Relaxed surfaces of YOI (P4/nmm)

Miller indices refer to the conventional cell with roughly a = 3.9 Å, c = 9.0 Å. A slab's termination, or an adsorbate's site, needn't be the most stable one. Unless it was free, the lattice is the bulk crystal's, which may come from another functional.

A (001) slab (4 I, 4 O and 4 Y atoms), relaxed in r2SCAN+rVV10:
12
Lattice="3.8875 0 0 0 3.8875 0 0 0 30.0811" pbc="T T F"
I 2.916 2.916 7.4
Y 0.972 0.972 9.306
O 2.916 0.972 10.406
O 0.972 2.916 10.406
Y 2.916 2.916 11.506
I 0.972 0.972 13.408
I 2.916 2.916 16.674
Y 0.972 0.972 18.575
O 2.916 0.972 19.675
O 0.972 2.916 19.675
Y 2.916 2.916 20.775
I 0.972 0.972 22.681

A (001) slab (6 I, 6 O and 6 Y atoms), relaxed in r2SCAN+rVV10 with the first 6 atoms held:
18
Lattice="3.8875 0 0 0 3.8875 0 0 0 38.9737" pbc="T T F"
I 2.916 2.916 16.543
Y 0.972 0.972 18.405
O 2.916 0.972 19.487
O 0.972 2.916 19.487
Y 2.916 2.916 20.569
I 0.972 0.972 22.431
I 2.916 2.916 7.27
Y 0.972 0.972 9.176
O 2.916 0.972 10.277
O 0.972 2.916 10.277
Y 2.916 2.916 11.377
I 0.972 0.972 13.278
I 2.916 2.916 25.696
Y 0.972 0.972 27.597
O 2.916 0.972 28.697
O 0.972 2.916 28.697
Y 2.916 2.916 29.797
I 0.972 0.972 31.704
